Relaxed structures from a DFT study of interstitial N in ZnO (P63mc)

They can include metastable forms and reference structures, such as a clean host or a free molecule. Learned potentials proposed many of the starting structures, and made any amorphous part.

A periodic cell (NO150Zn150, charge +1, net moment 2 μB), relaxed in HSE06:
301
Lattice="16.2469 0 0 -8.1234 14.0702 0 0 0 15.663" pbc="T T T"
Zn 1.624 4.687 0.004
Zn 11.372 4.687 0.004
Zn 3.296 7.506 -0.002
Zn -1.625 10.349 0.007
Zn -4.923 10.387 0.005
Zn 1.672 10.387 0.005
Zn -1.626 4.255 0.109
Zn -3.535 7.722 0.153
Zn 0.284 7.722 0.154
O -0.003 1.882 1.979
O 3.246 1.879 1.974
O 6.498 1.88 1.978
O 9.751 1.879 1.974
O 12.999 1.882 1.979
O -1.625 4.685 1.988
O 1.618 4.697 1.987
O 4.873 4.693 1.977
O 8.123 4.693 1.977
O 11.378 4.697 1.987
O 3.25 7.505 1.982
O 6.498 7.506 1.978
O 9.746 7.505 1.982
O -4.879 10.327 1.988
O -1.625 10.322 1.992
O 1.628 10.327 1.988
O 4.874 10.318 1.979
O 8.122 10.318 1.979
O -6.505 13.135 1.98
O -3.253 13.137 1.978
O 0.002 13.137 1.978
O 3.254 13.135 1.98
O 6.498 13.131 1.976
O -3.287 7.534 2.066
O 0.037 7.534 2.066
Zn 1.628 0.938 2.608
Zn 4.873 0.944 2.603
Zn 8.123 0.944 2.603
Zn 11.368 0.938 2.608
Zn 14.621 0.931 2.605
Zn 0.02 3.744 2.642
Zn 12.976 3.744 2.642
Zn 3.255 3.75 2.603
Zn 6.498 3.754 2.604
Zn 9.741 3.75 2.603
Zn -1.625 6.585 2.599
Zn 4.881 6.565 2.61
Zn 8.115 6.565 2.61
Zn 3.254 9.383 2.612
Zn 6.498 9.381 2.608
Zn 9.742 9.383 2.612
Zn -4.878 12.21 2.614
Zn -1.625 12.213 2.606
Zn 1.627 12.21 2.614
Zn 4.875 12.192 2.607
Zn 8.121 12.193 2.608
Zn 1.659 6.554 2.66
Zn 11.337 6.554 2.66
Zn -3.254 9.432 2.668
Zn 0.003 9.432 2.668
O 1.625 0.939 4.589
O 4.873 0.941 4.587
O 8.123 0.941 4.587
O 11.371 0.939 4.588
O 14.621 0.935 4.586
O -0.003 3.754 4.611
O 3.251 3.752 4.586
O 6.498 3.754 4.588
O 9.746 3.752 4.586
O 12.999 3.754 4.611
O -1.625 6.567 4.587
O 1.629 6.566 4.629
O 4.874 6.567 4.592
O 8.122 6.567 4.592
O 11.367 6.566 4.628
O -3.25 9.39 4.634
O -0.001 9.39 4.635
O 3.25 9.381 4.594
O 6.498 9.379 4.591
O 9.746 9.381 4.594
O -4.875 12.198 4.594
O -1.625 12.201 4.589
O 1.624 12.198 4.594
O 4.873 12.194 4.59
O 8.123 12.194 4.59
Zn -0.002 1.865 5.216
Zn 3.251 1.876 5.215
Zn 6.498 1.878 5.212
Zn 9.745 1.876 5.215
Zn 12.998 1.865 5.216
Zn -1.625 4.699 5.235
Zn 1.635 4.683 5.227
Zn 4.875 4.69 5.217
Zn 8.121 4.69 5.217
Zn 11.361 4.683 5.227
Zn -3.247 7.505 5.233
Zn -0.004 7.505 5.233
Zn 3.261 7.511 5.23
Zn 6.498 7.505 5.22
Zn 9.735 7.511 5.23
Zn -4.889 10.328 5.231
Zn -1.625 10.34 5.241
Zn 1.638 10.328 5.231
Zn 4.877 10.319 5.219
Zn 8.119 10.319 5.219
Zn -6.502 13.134 5.217
Zn -3.251 13.139 5.218
Zn 0 13.139 5.218
Zn 3.251 13.134 5.217
Zn 6.498 13.128 5.216
O -0.001 1.863 7.195
O 3.249 1.876 7.199
O 6.498 1.877 7.197
O 9.747 1.876 7.199
O 12.997 1.863 7.195
O -1.626 4.692 7.225
O 1.634 4.686 7.204
O 4.874 4.69 7.201
O 8.122 4.69 7.201
O 11.362 4.686 7.204
O -3.246 7.501 7.226
O -0.005 7.501 7.226
O 3.256 7.507 7.21
O 6.498 7.503 7.204
O 9.74 7.507 7.21
O -4.883 10.321 7.211
O -1.625 10.328 7.218
O 1.632 10.321 7.211
O 4.875 10.316 7.202
O 8.121 10.316 7.202
O -6.501 13.129 7.2
O -3.25 13.134 7.201
O -0.001 13.134 7.201
O 3.25 13.129 7.2
O 6.498 13.127 7.199
Zn 1.629 0.933 7.823
Zn 4.875 0.94 7.823
Zn 8.121 0.94 7.823
Zn 11.367 0.933 7.823
Zn 14.621 0.928 7.824
Zn 0.015 3.736 7.8
Zn 3.258 3.747 7.831
Zn 9.738 3.747 7.831
Zn 12.981 3.736 7.8
Zn 6.498 3.751 7.824
Zn 1.636 6.561 7.815
Zn 4.878 6.563 7.831
Zn 8.118 6.563 7.831
Zn 11.359 6.561 7.815
Zn -3.254 9.393 7.817
Zn 0.003 9.392 7.817
Zn 3.255 9.382 7.835
Zn 6.498 9.379 7.827
Zn 9.741 9.382 7.835
Zn -4.875 12.2 7.828
Zn -1.625 12.207 7.834
Zn 1.624 12.2 7.828
Zn 4.874 12.192 7.824
Zn 8.122 12.192 7.824
Zn -1.626 6.566 7.852
O 1.633 0.929 9.807
O 4.875 0.939 9.808
O 8.121 0.939 9.808
O 11.363 0.929 9.807
O 14.621 0.93 9.809
O 0.03 3.723 9.783
O 3.254 3.749 9.815
O 9.742 3.749 9.815
O 12.966 3.723 9.783
O 6.498 3.751 9.809
O 1.642 6.556 9.803
O 4.876 6.563 9.816
O 8.12 6.563 9.816
O 11.354 6.556 9.803
O -3.252 9.398 9.805
O 0.001 9.398 9.805
O 3.249 9.376 9.82
O 6.498 9.378 9.813
O 9.747 9.377 9.82
O -4.872 12.196 9.812
O -1.625 12.199 9.818
O 1.621 12.196 9.812
O 4.874 12.189 9.81
O 8.122 12.189 9.81
O -1.626 6.557 9.873
Zn -1.626 4.605 10.322
Zn 0.007 1.852 10.428
Zn 3.252 1.872 10.433
Zn 6.498 1.876 10.432
Zn 9.744 1.872 10.432
Zn 12.989 1.852 10.428
Zn 1.631 4.682 10.432
Zn 4.877 4.686 10.436
Zn 8.119 4.686 10.436
Zn 11.365 4.682 10.432
Zn -3.299 7.531 10.373
Zn 0.048 7.531 10.373
Zn 3.26 7.502 10.441
Zn 6.498 7.504 10.435
Zn 9.736 7.502 10.441
Zn -4.883 10.327 10.436
Zn -1.626 10.328 10.436
Zn 1.632 10.327 10.436
Zn 4.876 10.316 10.437
Zn 8.12 10.316 10.437
Zn -6.501 13.126 10.43
Zn -3.25 13.137 10.435
Zn 0 13.137 10.435
Zn 3.25 13.126 10.43
Zn 6.498 13.123 10.434
O -1.626 4.589 12.311
O 0.003 1.849 12.414
O 12.993 1.848 12.414
O 3.249 1.878 12.42
O 6.498 1.878 12.417
O 9.747 1.878 12.419
O 1.614 4.693 12.426
O 4.871 4.688 12.423
O 8.125 4.688 12.422
O 11.382 4.693 12.426
O -3.265 7.514 12.387
O 0.014 7.514 12.387
O 3.244 7.5 12.43
O 6.498 7.502 12.421
O 9.752 7.5 12.43
O -4.876 10.316 12.423
O -1.625 10.315 12.427
O 1.625 10.316 12.423
O 4.873 10.311 12.424
O 8.123 10.311 12.424
O -6.5 13.121 12.415
O -3.249 13.134 12.421
O -0.002 13.134 12.421
O 3.249 13.121 12.414
O 6.498 13.119 12.421
Zn -1.626 6.508 12.526
Zn 1.636 0.923 13.032
Zn 4.876 0.941 13.041
Zn 8.12 0.941 13.041
Zn 11.36 0.923 13.032
Zn 14.621 0.921 13.039
Zn 0.006 3.721 13.021
Zn 12.99 3.72 13.021
Zn 3.248 3.751 13.044
Zn 6.498 3.751 13.042
Zn 9.748 3.751 13.043
Zn 1.623 6.564 13.046
Zn 4.877 6.562 13.038
Zn 8.119 6.562 13.038
Zn 11.373 6.564 13.046
Zn -3.251 9.388 13.041
Zn 0 9.388 13.041
Zn 3.249 9.379 13.046
Zn 6.498 9.376 13.044
Zn 9.747 9.379 13.046
Zn -4.872 12.197 13.036
Zn -1.625 12.2 13.045
Zn 1.621 12.197 13.036
Zn 4.871 12.187 13.042
Zn 8.125 12.187 13.042
O -1.626 6.029 14.619
O 1.652 0.918 15.019
O 4.877 0.95 15.027
O 8.119 0.95 15.027
O 11.344 0.918 15.019
O 14.621 0.926 15.033
O 0.042 3.677 15.02
O 12.954 3.677 15.019
O 3.243 3.761 15.032
O 6.498 3.754 15.029
O 9.753 3.761 15.032
O 1.631 6.579 15.046
O 4.883 6.559 15.026
O 8.113 6.559 15.026
O 11.365 6.579 15.046
O 3.249 9.38 15.038
O 6.498 9.375 15.031
O 9.747 9.38 15.038
O -3.286 9.464 15.034
O 0.035 9.464 15.034
O -4.876 12.226 15.022
O -1.625 12.211 15.032
O 1.625 12.226 15.022
O 4.871 12.189 15.03
O 8.125 12.189 15.03
N -1.625 7.034 15.341
Zn 0.035 1.794 15.659
Zn 12.961 1.794 15.659
Zn 3.257 1.882 15.652
Zn 6.498 1.882 15.656
Zn 9.739 1.882 15.651
Zn 4.877 4.685 15.655
Zn 8.119 4.685 15.655
Zn 6.498 7.503 15.657
Zn 9.7 7.506 15.661
Zn 4.882 10.316 15.658
Zn 8.115 10.316 15.658
Zn -6.504 13.128 15.66
Zn 3.253 13.128 15.66
Zn 6.498 13.113 15.655
Zn -3.248 13.15 15.654
Zn -0.002 13.15 15.654

A periodic cell (NO150Zn150, net moment 1 μB), relaxed in HSE06:
301
Lattice="16.2469 0 0 -8.1234 14.0702 0 0 0 15.663" pbc="T T T"
Zn 6.535 1.873 0
Zn 9.748 1.871 -0.002
Zn 12.96 1.873 0
Zn 8.13 4.683 0.001
Zn 11.365 4.683 0.001
Zn -1.672 4.754 0.005
Zn 4.92 4.754 0.005
Zn -3.256 7.498 0.003
Zn 6.504 7.498 0.003
Zn 9.748 7.476 -0.001
Zn -4.853 10.238 0.005
Zn 8.101 10.238 0.005
Zn -6.499 12.858 0.024
Zn -0.255 2.079 0.147
Zn 3.503 2.079 0.147
O 6.516 1.877 1.985
O 9.748 1.877 1.983
O 12.98 1.877 1.985
O -1.639 4.71 1.991
O 1.624 4.695 1.988
O 4.888 4.71 1.991
O 8.126 4.688 1.987
O 11.37 4.688 1.987
O -3.257 7.506 1.988
O -0.003 7.51 1.983
O 3.252 7.51 1.983
O 6.505 7.506 1.988
O 9.748 7.496 1.985
O -4.874 10.307 1.99
O -1.626 10.318 1.979
O 1.624 10.321 1.985
O 4.875 10.318 1.979
O 8.123 10.307 1.99
O -6.499 13.108 1.982
O -3.249 13.135 1.983
O 0.001 13.132 1.984
O 3.247 13.132 1.984
O 6.498 13.135 1.983
O -0.084 1.927 2.096
O 3.332 1.927 2.096
Zn 1.624 0.969 2.491
Zn 8.133 0.934 2.616
Zn 11.362 0.934 2.616
Zn 9.748 3.75 2.614
Zn 6.501 3.752 2.614
Zn 12.994 3.752 2.614
Zn -1.629 6.584 2.619
Zn 1.624 6.579 2.604
Zn 4.877 6.584 2.619
Zn 8.124 6.562 2.614
Zn 11.371 6.562 2.614
Zn -3.245 9.38 2.614
Zn -0.001 9.385 2.607
Zn 3.249 9.385 2.607
Zn 6.494 9.38 2.614
Zn 9.748 9.371 2.611
Zn -4.867 12.188 2.614
Zn -1.623 12.192 2.603
Zn 1.624 12.195 2.611
Zn 4.872 12.192 2.603
Zn 8.116 12.188 2.614
Zn 4.919 0.921 2.657
Zn 14.576 0.921 2.657
Zn -0.01 3.809 2.663
Zn 3.258 3.809 2.663
O 1.624 0.945 4.533
O 4.89 0.933 4.63
O 8.126 0.938 4.599
O 11.369 0.938 4.599
O 14.606 0.933 4.63
O 9.748 3.75 4.599
O -0.003 3.776 4.635
O 3.251 3.776 4.635
O 6.501 3.753 4.599
O 12.994 3.753 4.599
O -1.627 6.573 4.601
O 1.624 6.578 4.591
O 4.875 6.573 4.601
O 8.123 6.564 4.598
O 11.373 6.564 4.598
O -3.247 9.381 4.597
O 0 9.384 4.593
O 3.248 9.384 4.593
O 6.495 9.381 4.597
O 9.748 9.374 4.594
O -4.871 12.192 4.595
O -1.62 12.192 4.589
O 1.624 12.196 4.596
O 4.869 12.192 4.589
O 8.12 12.192 4.595
Zn 0.01 1.873 5.189
Zn 3.239 1.873 5.189
Zn 6.51 1.882 5.235
Zn 9.748 1.876 5.228
Zn 12.986 1.882 5.235
Zn -1.639 4.7 5.235
Zn 1.624 4.712 5.241
Zn 4.888 4.7 5.235
Zn 8.126 4.69 5.224
Zn 11.37 4.69 5.224
Zn -3.253 7.507 5.224
Zn 0 7.51 5.222
Zn 3.249 7.51 5.222
Zn 6.502 7.507 5.224
Zn 9.748 7.501 5.222
Zn -4.876 10.315 5.213
Zn -1.623 10.319 5.22
Zn 1.624 10.32 5.219
Zn 4.872 10.319 5.22
Zn 8.125 10.315 5.213
Zn -3.244 13.122 5.223
Zn -0.001 13.131 5.222
Zn 3.249 13.131 5.222
Zn 6.492 13.122 5.223
Zn -6.499 13.153 5.186
O 0 1.877 7.187
O 3.248 1.877 7.187
O 6.506 1.88 7.215
O 9.748 1.875 7.212
O 12.99 1.88 7.215
O -1.635 4.696 7.215
O 1.624 4.703 7.218
O 4.883 4.696 7.215
O 8.125 4.689 7.208
O 11.37 4.689 7.208
O -3.251 7.504 7.208
O 0 7.508 7.207
O 3.249 7.508 7.207
O 6.5 7.504 7.208
O 9.748 7.499 7.205
O -4.875 10.31 7.195
O -1.624 10.32 7.205
O 1.624 10.32 7.205
O 4.873 10.32 7.205
O 8.123 10.31 7.195
O -6.499 13.134 7.18
O -3.243 13.128 7.202
O 0 13.132 7.207
O 3.249 13.132 7.207
O 6.491 13.128 7.202
Zn 1.624 0.939 7.806
Zn 4.873 0.937 7.809
Zn 8.124 0.935 7.838
Zn 11.371 0.935 7.838
Zn 14.622 0.937 7.809
Zn -0.003 3.754 7.812
Zn 3.251 3.754 7.812
Zn 6.503 3.753 7.84
Zn 9.748 3.751 7.835
Zn 12.993 3.753 7.84
Zn -1.625 6.572 7.833
Zn 1.624 6.576 7.839
Zn 4.873 6.572 7.833
Zn 8.123 6.565 7.831
Zn 11.372 6.565 7.831
Zn -3.249 9.381 7.827
Zn 0 9.384 7.831
Zn 3.249 9.384 7.831
Zn 6.498 9.381 7.827
Zn 9.748 9.376 7.824
Zn -4.873 12.19 7.799
Zn -1.623 12.193 7.835
Zn 1.624 12.195 7.831
Zn 4.872 12.193 7.835
Zn 8.121 12.19 7.799
O 1.624 0.934 9.796
O 4.88 0.932 9.796
O 8.123 0.936 9.823
O 11.372 0.936 9.823
O 14.615 0.933 9.796
O 6.499 3.749 9.823
O 12.996 3.749 9.823
O -0.001 3.764 9.797
O 3.249 3.764 9.797
O 9.748 3.75 9.82
O -1.623 6.57 9.817
O 1.624 6.573 9.822
O 4.872 6.57 9.817
O 8.123 6.561 9.816
O 11.372 6.561 9.816
O -3.245 9.376 9.81
O 0 9.384 9.816
O 3.249 9.384 9.816
O 6.494 9.376 9.81
O 9.748 9.374 9.807
O -4.857 12.179 9.78
O -1.625 12.194 9.819
O 1.624 12.195 9.816
O 4.873 12.194 9.819
O 8.106 12.179 9.78
Zn -0.011 1.885 10.39
Zn 3.26 1.885 10.39
Zn 6.494 1.872 10.443
Zn 9.748 1.875 10.442
Zn 13.001 1.872 10.443
Zn -1.625 4.693 10.435
Zn 1.624 4.693 10.433
Zn 4.874 4.693 10.435
Zn 8.123 4.688 10.444
Zn 11.372 4.688 10.444
Zn -3.252 7.503 10.436
Zn -0.001 7.509 10.442
Zn 3.249 7.509 10.442
Zn 6.5 7.503 10.436
Zn 9.748 7.501 10.439
Zn -4.874 10.312 10.429
Zn -1.627 10.318 10.44
Zn 1.624 10.32 10.44
Zn 4.875 10.318 10.44
Zn 8.122 10.312 10.429
Zn -6.499 13.1 10.363
Zn -3.255 13.131 10.434
Zn -0.001 13.13 10.442
Zn 3.249 13.13 10.442
Zn 6.504 13.131 10.434
O -6.499 13.051 12.323
O -0.015 1.901 12.371
O 3.264 1.901 12.371
O 6.491 1.871 12.431
O 9.748 1.872 12.427
O 13.004 1.871 12.431
O -1.632 4.696 12.419
O 1.624 4.695 12.423
O 4.88 4.696 12.419
O 8.123 4.683 12.429
O 11.372 4.683 12.429
O -3.253 7.498 12.419
O 0.001 7.51 12.427
O 3.248 7.51 12.427
O 6.501 7.498 12.419
O 9.748 7.491 12.424
O -4.873 10.294 12.411
O -1.626 10.322 12.426
O 1.624 10.321 12.425
O 4.875 10.322 12.426
O 8.121 10.294 12.411
O -3.261 13.138 12.424
O -0.003 13.129 12.427
O 3.252 13.129 12.427
O 6.509 13.138 12.424
Zn 1.624 0.911 12.85
Zn 4.851 0.943 13.047
Zn 8.12 0.935 13.042
Zn 11.375 0.935 13.042
Zn 14.644 0.943 13.047
Zn 6.495 3.749 13.048
Zn 9.748 3.747 13.05
Zn 13.001 3.749 13.048
Zn -0.004 3.759 13.038
Zn 3.252 3.759 13.038
Zn -1.625 6.571 13.041
Zn 4.873 6.571 13.041
Zn 8.121 6.56 13.047
Zn 11.374 6.56 13.047
Zn -3.247 9.373 13.042
Zn -0.001 9.386 13.05
Zn 3.249 9.386 13.05
Zn 6.496 9.373 13.042
Zn 9.748 9.37 13.043
Zn -4.883 12.176 13.035
Zn -1.635 12.199 13.049
Zn 1.624 12.195 13.05
Zn 4.883 12.199 13.049
Zn 8.132 12.176 13.035
Zn 1.624 6.57 13.052
N 1.624 0.479 14.745
O 8.133 0.931 15.03
O 11.362 0.931 15.03
O 4.883 0.951 15.046
O 14.612 0.951 15.046
O 6.503 3.75 15.04
O 9.748 3.744 15.037
O 12.992 3.75 15.04
O -0.049 3.846 15.024
O 3.298 3.846 15.024
O -1.629 6.599 15.026
O 1.624 6.578 15.038
O 4.878 6.599 15.026
O 8.12 6.553 15.036
O 11.375 6.553 15.036
O 9.748 9.346 15.034
O -3.224 9.353 15.027
O 0.003 9.391 15.035
O 3.246 9.391 15.035
O 6.473 9.353 15.027
O -4.812 12.08 15.019
O 8.06 12.08 15.019
O -1.628 12.202 15.036
O 1.624 12.196 15.036
O 4.876 12.202 15.036
O 1.624 1.495 15.638
Zn 1.624 4.695 15.658
Zn 0.002 7.516 15.657
Zn 3.247 7.516 15.657
Zn -1.625 10.324 15.654
Zn 1.624 10.323 15.661
Zn 4.873 10.324 15.654
Zn -3.268 13.126 15.657
Zn -0.001 13.127 15.66
Zn 3.249 13.127 15.66
Zn 6.517 13.126 15.657

A periodic cell (NO150Zn150, charge +1, net moment 2 μB), relaxed in DD-r2SCAN (23.1% exact exchange):
301
Lattice="16.1289 0 0 -8.0644 13.968 0 0 0 15.5288" pbc="T T T"
Zn 1.612 4.654 0.005
Zn 11.29 4.654 0.005
Zn 3.273 7.45 -0.001
Zn 9.628 7.45 -0.001
Zn -4.888 10.315 0.006
Zn -1.614 10.275 0.007
Zn 1.661 10.315 0.006
Zn -1.614 4.235 0.106
Zn -3.516 7.67 0.157
Zn 0.289 7.67 0.157
O -0.004 1.872 1.965
O 3.221 1.867 1.96
O 6.451 1.867 1.964
O 9.68 1.867 1.96
O 12.906 1.872 1.965
O -1.614 4.658 1.973
O 1.606 4.665 1.974
O 4.837 4.661 1.963
O 8.065 4.661 1.963
O 11.296 4.665 1.974
O 3.225 7.451 1.967
O 6.451 7.453 1.963
O 9.677 7.451 1.967
O -1.614 10.247 1.979
O 4.838 10.244 1.964
O 8.063 10.244 1.964
O -4.842 10.253 1.974
O 1.615 10.253 1.974
O -6.458 13.042 1.966
O -3.23 13.042 1.963
O 0.003 13.042 1.963
O 3.231 13.042 1.966
O 6.451 13.037 1.961
O -3.263 7.481 2.054
O 0.036 7.481 2.054
Zn 1.615 0.934 2.586
Zn 4.838 0.939 2.581
Zn 8.064 0.939 2.581
Zn 11.286 0.934 2.586
Zn 14.515 0.926 2.583
Zn 0.017 3.721 2.622
Zn 3.231 3.725 2.58
Zn 6.451 3.729 2.582
Zn 9.671 3.725 2.58
Zn 12.884 3.721 2.622
Zn -1.614 6.54 2.584
Zn 1.646 6.507 2.641
Zn 4.845 6.519 2.588
Zn 8.057 6.519 2.588
Zn 11.255 6.507 2.641
Zn 3.23 9.316 2.59
Zn 6.451 9.314 2.586
Zn 9.672 9.316 2.59
Zn -3.23 9.365 2.649
Zn 0.003 9.365 2.649
Zn -4.843 12.122 2.592
Zn -1.614 12.125 2.584
Zn 1.616 12.122 2.592
Zn 4.84 12.105 2.585
Zn 8.062 12.105 2.585
O 4.838 0.935 4.549
O 8.064 0.935 4.549
O 14.515 0.929 4.548
O 3.227 3.726 4.548
O 9.675 3.726 4.548
O 1.613 0.934 4.551
O 11.289 0.934 4.551
O -0.004 3.729 4.577
O 6.451 3.729 4.551
O 12.906 3.729 4.577
O -1.614 6.522 4.556
O 1.616 6.52 4.595
O 4.838 6.52 4.555
O 8.064 6.52 4.555
O 11.286 6.52 4.595
O -3.227 9.323 4.602
O -0.001 9.323 4.602
O 3.226 9.314 4.557
O 6.451 9.312 4.554
O 9.675 9.314 4.557
O -4.84 12.11 4.557
O -1.614 12.113 4.552
O 1.612 12.11 4.557
O 4.838 12.106 4.553
O 8.064 12.106 4.553
Zn -0.002 1.853 5.171
Zn 3.227 1.864 5.171
Zn 6.451 1.866 5.167
Zn 9.674 1.864 5.171
Zn 12.904 1.853 5.171
Zn 1.624 4.65 5.184
Zn 11.278 4.65 5.184
Zn -1.614 4.667 5.196
Zn 4.839 4.657 5.172
Zn 8.062 4.657 5.172
Zn -3.223 7.452 5.195
Zn -0.004 7.452 5.195
Zn 3.238 7.458 5.188
Zn 6.451 7.451 5.176
Zn 9.664 7.458 5.188
Zn 4.841 10.245 5.175
Zn 8.06 10.245 5.175
Zn -4.854 10.255 5.189
Zn -1.614 10.267 5.2
Zn 1.627 10.255 5.189
Zn -6.455 13.04 5.173
Zn -3.227 13.044 5.173
Zn 0 13.044 5.173
Zn 3.228 13.04 5.173
Zn 6.451 13.034 5.171
O -0.001 1.849 7.136
O 12.903 1.849 7.136
O 3.225 1.863 7.139
O 6.451 1.864 7.137
O 9.676 1.863 7.139
O 1.623 4.653 7.146
O 4.839 4.657 7.141
O 8.063 4.657 7.141
O 11.279 4.653 7.146
O 6.451 7.45 7.144
O 4.839 10.242 7.143
O 8.062 10.242 7.143
O -6.453 13.035 7.141
O -3.227 13.04 7.142
O 0 13.04 7.142
O 3.226 13.035 7.141
O 6.451 13.032 7.139
O -1.614 4.66 7.171
O -3.221 7.447 7.172
O -0.006 7.447 7.172
O 3.232 7.454 7.153
O 9.669 7.454 7.153
O -4.848 10.247 7.154
O 1.621 10.247 7.154
O -1.614 10.255 7.161
Zn 0.016 3.709 7.734
Zn 12.886 3.709 7.734
Zn 1.617 0.927 7.756
Zn 4.84 0.934 7.756
Zn 8.062 0.934 7.756
Zn 11.285 0.927 7.756
Zn 14.515 0.922 7.758
Zn 3.235 3.72 7.765
Zn 6.451 3.724 7.756
Zn 9.667 3.72 7.765
Zn -1.614 6.519 7.795
Zn 1.625 6.514 7.751
Zn 4.843 6.516 7.765
Zn 8.059 6.516 7.765
Zn 11.276 6.514 7.751
Zn -3.231 9.326 7.753
Zn 0.003 9.326 7.753
Zn 3.232 9.315 7.771
Zn 6.451 9.312 7.761
Zn 9.67 9.315 7.771
Zn -4.839 12.112 7.762
Zn -1.614 12.12 7.769
Zn 1.612 12.112 7.762
Zn 4.838 12.104 7.758
Zn 8.063 12.104 7.758
O 1.622 0.922 9.725
O 4.84 0.933 9.726
O 8.062 0.933 9.726
O 11.28 0.922 9.725
O 14.515 0.924 9.728
O 0.032 3.696 9.702
O 3.231 3.722 9.734
O 6.451 3.724 9.726
O 9.671 3.722 9.734
O 12.87 3.696 9.702
O 1.63 6.508 9.724
O 4.841 6.515 9.735
O 8.061 6.515 9.735
O 11.271 6.508 9.724
O -3.228 9.331 9.726
O 0.001 9.331 9.726
O 3.225 9.309 9.74
O 6.451 9.311 9.732
O 9.677 9.309 9.74
O -4.836 12.108 9.731
O -1.614 12.112 9.737
O 1.609 12.108 9.731
O 4.838 12.101 9.728
O 8.063 12.101 9.728
O -1.614 6.509 9.8
Zn -1.614 4.569 10.232
Zn 0.007 1.838 10.34
Zn 12.895 1.838 10.34
Zn 3.229 1.859 10.344
Zn 6.451 1.863 10.342
Zn 9.673 1.859 10.344
Zn 1.62 4.648 10.345
Zn 11.282 4.648 10.345
Zn 4.842 4.653 10.347
Zn 8.059 4.653 10.347
Zn -3.276 7.478 10.289
Zn 0.049 7.478 10.289
Zn 6.451 7.45 10.346
Zn 4.84 10.242 10.349
Zn 8.061 10.242 10.349
Zn -4.847 10.253 10.349
Zn -1.614 10.255 10.349
Zn 1.62 10.253 10.349
Zn -6.453 13.031 10.341
Zn -3.227 13.043 10.347
Zn 0 13.043 10.346
Zn 3.226 13.031 10.341
Zn 6.451 13.028 10.345
Zn 3.237 7.448 10.353
Zn 9.665 7.448 10.353
O -1.614 4.549 12.206
O 0.004 1.834 12.311
O 12.898 1.834 12.311
O 3.226 1.866 12.315
O 6.451 1.865 12.313
O 9.676 1.866 12.315
O 1.602 4.659 12.323
O 4.836 4.654 12.318
O 8.066 4.654 12.318
O 11.3 4.659 12.323
O 3.22 7.446 12.328
O 6.451 7.448 12.317
O 9.681 7.446 12.328
O -3.241 7.46 12.288
O 0.014 7.46 12.288
O -4.841 10.242 12.32
O -1.614 10.241 12.325
O 1.613 10.242 12.32
O 4.837 10.236 12.321
O 8.065 10.236 12.321
O -6.453 13.026 12.31
O -3.225 13.04 12.317
O -0.002 13.04 12.317
O 3.226 13.026 12.31
O 6.451 13.024 12.317
Zn -1.614 6.457 12.422
Zn 1.625 0.916 12.921
Zn 4.841 0.936 12.93
Zn 8.061 0.936 12.93
Zn 11.277 0.916 12.921
Zn 14.515 0.915 12.928
Zn 0.006 3.693 12.911
Zn 3.224 3.725 12.932
Zn 6.451 3.724 12.931
Zn 9.678 3.725 12.932
Zn 12.896 3.693 12.911
Zn 1.611 6.517 12.937
Zn 4.842 6.515 12.926
Zn 8.06 6.515 12.926
Zn 11.291 6.517 12.937
Zn -3.227 9.32 12.932
Zn 0 9.32 12.932
Zn 3.225 9.312 12.936
Zn 6.451 9.309 12.932
Zn 9.677 9.312 12.936
Zn -4.836 12.109 12.924
Zn -1.614 12.112 12.934
Zn 1.609 12.109 12.924
Zn 4.836 12.099 12.93
Zn 8.066 12.099 12.93
O -1.614 5.982 14.489
O 1.641 0.913 14.893
O 4.842 0.945 14.901
O 8.06 0.945 14.901
O 11.261 0.913 14.893
O 14.515 0.921 14.908
O 0.043 3.651 14.893
O 3.219 3.735 14.906
O 6.451 3.728 14.902
O 9.682 3.735 14.906
O 12.859 3.651 14.893
O 1.619 6.53 14.921
O 4.849 6.511 14.899
O 8.053 6.511 14.899
O 11.282 6.53 14.921
O 3.224 9.311 14.913
O 6.451 9.308 14.905
O 9.678 9.311 14.913
O -3.262 9.399 14.909
O 0.035 9.399 14.909
O -4.84 12.14 14.895
O -1.614 12.124 14.907
O 1.613 12.14 14.895
O 4.836 12.101 14.904
O 8.066 12.101 14.904
N -1.614 6.99 15.205
Zn 0.035 1.783 15.526
Zn 12.867 1.782 15.526
Zn 3.233 1.87 15.517
Zn 6.451 1.87 15.523
Zn 9.668 1.87 15.517
Zn 4.841 4.651 15.521
Zn 8.06 4.651 15.521
Zn 6.451 7.449 15.523
Zn 4.846 10.242 15.524
Zn 8.056 10.242 15.524
Zn -6.457 13.034 15.526
Zn 3.23 13.034 15.526
Zn 6.451 13.019 15.521
Zn -3.225 13.057 15.52
Zn -0.003 13.057 15.52
